Computed properties of Li3CaGaTe4 (P-43m)

This crystal was modelled from Li3SrGaTe4 (P-43m; itself a randomly generated crystal) by replacing Sr by Ca.

How was it computed?
GPAW relaxed the cell in PBEsol, with GPAW's PBE PAW data sets, plane waves to 550 eV, Gaussian smearing of 0.02 eV. That geometry also served for the hybrid HSE06 (VASP). A copy was also relaxed with the machine-learned potential PET-OMAD-S and r2SCAN (VASP).

Computing times, on virtual CPUs of a shared server
Method | k-points | One run
PBEsol (GPAW) | 4×4×4 | 36 s on 2 CPUs
r2SCAN (VASP) | 4×4×4 | not given
HSE06 (VASP) | 2×2×2 | not given
PET-OMAD-S | n/a | under 1 s on 1 CPU
One run is the wall time to compute the 9-atom cell from scratch, at fixed geometry with those k-points, plus any analysis of its bands, orbitals and charges, which differs between methods.

Spin-orbit coupling is left out of the properties listed below, though the crystal holds Te.

What does the calculation predict?
Property | Method and value
Band gap (eV) | PBEsol gives 0.61, HSE06 gives 1.44, r2SCAN gives 0.97
Formation energy (eV/atom) | PBEsol gives −0.714, PET-OMAD-S gives −0.728
Volume per atom (Å³) | PBEsol gives 29.24, PET-OMAD-S gives 29.16, r2SCAN gives 29.88
Bulk modulus (GPa) | PBEsol gives 33, PET-OMAD-S gives 33
Harmonic-mean electron mass (m_e) | PBEsol gives 0.243
Shear modulus (GPa) | PBEsol gives 13, PET-OMAD-S gives 16
Highest TO phonon at Γ (cm⁻¹) | PBEsol gives 391, PET-OMAD-S gives 391

In PBEsol the gap is direct; the valence edge is mainly Te p.

What is known of its stability?
At 0 K, PBEsol finds no imaginary vibration at the zone centre.

Where are the atoms?
The crystal is cubic (P-43m). Its primitive cell in extended XYZ format, in Å:
9
Lattice="-6.4086 0 0 0 0 6.4086 0 6.4086 0" pbc="T T T"
Li 0 0 3.204
Li -3.204 0 0
Li 0 3.204 0
Ga -3.204 3.204 3.204
Ca 0 0 0
Te -4.727 4.727 4.727
Te -1.682 1.682 4.727
Te -1.682 4.727 1.682
Te -4.727 1.682 1.682

Ga has 4 Te at 2.64 Å.